Relaxed surfaces of Sc3SeS2 (Immm)

Miller indices refer to the conventional cell with roughly a = 3.8 Å, b = 5.3 Å, c = 11.3 Å. A slab's termination, or an adsorbate's site, needn't be the most stable one. Unless it was free, the lattice is the bulk crystal's, which may come from another functional.

A (001) slab (12 S, 18 Sc and 6 Se atoms), relaxed in r2SCAN+rVV10:
36
Lattice="5.2747 0 0 0 7.458 0 0 0 31.725" pbc="T T F"
Se 2.637 0 7.279
Sc 0 0.001 7.834
S 0 1.95 9.272
S 0 5.51 9.277
Sc 2.637 1.686 9.49
Sc 2.637 5.774 9.491
Sc 0 0.003 11.043
Sc 0 3.725 11.037
S 2.637 3.73 11.128
S 2.637 0.001 11.299
Sc 2.637 5.584 13.05
Se 0 1.879 13.065
Sc 2.637 1.873 13.054
Se 0 5.58 13.064
S 2.637 3.734 14.883
S 2.637 7.451 14.889
Sc 0 0.006 15.061
Sc 0 3.726 15.09
Sc 2.637 1.867 16.635
Sc 2.637 5.588 16.664
S 0 1.859 16.842
S 0 5.601 16.836
Sc 0 0.009 18.675
Se 2.637 0.013 18.661
Sc 0 3.721 18.671
Se 2.637 3.714 18.66
S 0 5.593 20.426
S 0 1.864 20.597
Sc 2.637 1.868 20.688
Sc 2.637 5.59 20.682
Sc 0 3.907 22.235
Sc 0 7.278 22.234
S 2.637 0.083 22.448
S 2.637 3.644 22.453
Sc 2.637 5.593 23.891
Se 0 5.594 24.446

A (105) slab (24 S, 36 Sc and 12 Se atoms), relaxed in r2SCAN+rVV10:
72
Lattice="5.2747 0 0 0 21.7589 0 0 0 26.4337" pbc="T T F"
Se 0 4.648 7.188
Sc 2.637 4.845 7.674
S 2.637 7.263 8.006
S 0 18.038 7.973
Sc 0 7.132 8.349
Sc 2.637 18.174 8.358
S 0 9.694 8.673
S 2.637 20.594 8.7
Sc 2.637 9.583 8.927
Sc 0 20.409 8.923
Se 2.637 12.272 9.082
Se 0 1.34 9.165
Sc 2.637 1.224 9.607
Sc 0 12.119 9.607
S 2.637 3.827 9.914
Sc 0 3.982 9.922
S 0 14.701 9.854
Sc 2.637 14.75 10.199
Sc 0 17.184 10.441
Sc 2.637 6.339 10.491
S 2.637 17.281 10.654
S 0 6.435 10.752
Sc 0 9.031 11.249
Sc 2.637 19.811 11.256
Se 2.637 8.935 11.421
Se 0 19.791 11.441
Sc 2.637 11.646 11.922
S 2.637 0.6 11.992
Sc 0 0.759 11.96
S 0 11.492 12.01
Sc 2.637 3.183 12.327
Sc 0 14.015 12.361
S 0 3.266 12.513
S 2.637 14.119 12.606
Sc 2.637 16.671 13.118
Se 2.637 5.79 13.236
Se 0 16.653 13.198
Sc 0 5.773 13.316
S 0 8.325 13.828
S 2.637 19.178 13.921
Sc 2.637 8.429 14.072
Sc 0 19.261 14.107
S 0 0.084 14.442
S 2.637 10.952 14.424
Sc 0 10.797 14.512
Sc 2.637 21.685 14.473
Se 2.637 2.653 14.993
Se 0 13.509 15.013
Sc 0 2.633 15.178
Sc 2.637 13.413 15.185
S 2.637 16.009 15.682
S 0 5.163 15.78
Sc 0 16.105 15.943
Sc 2.637 5.26 15.993
Sc 0 7.694 16.235
Sc 2.637 18.462 16.512
S 0 18.617 16.52
S 2.637 7.743 16.58
Sc 2.637 10.325 16.826
Sc 0 21.22 16.827
Se 2.637 21.104 17.269
Se 0 10.172 17.352
Sc 2.637 2.035 17.51
Sc 0 12.861 17.506
S 0 1.85 17.734
S 2.637 12.749 17.761
Sc 0 4.27 18.075
Sc 2.637 15.312 18.084
S 0 15.181 18.428
S 2.637 4.405 18.46
Sc 0 17.599 18.76
Se 2.637 17.796 19.246
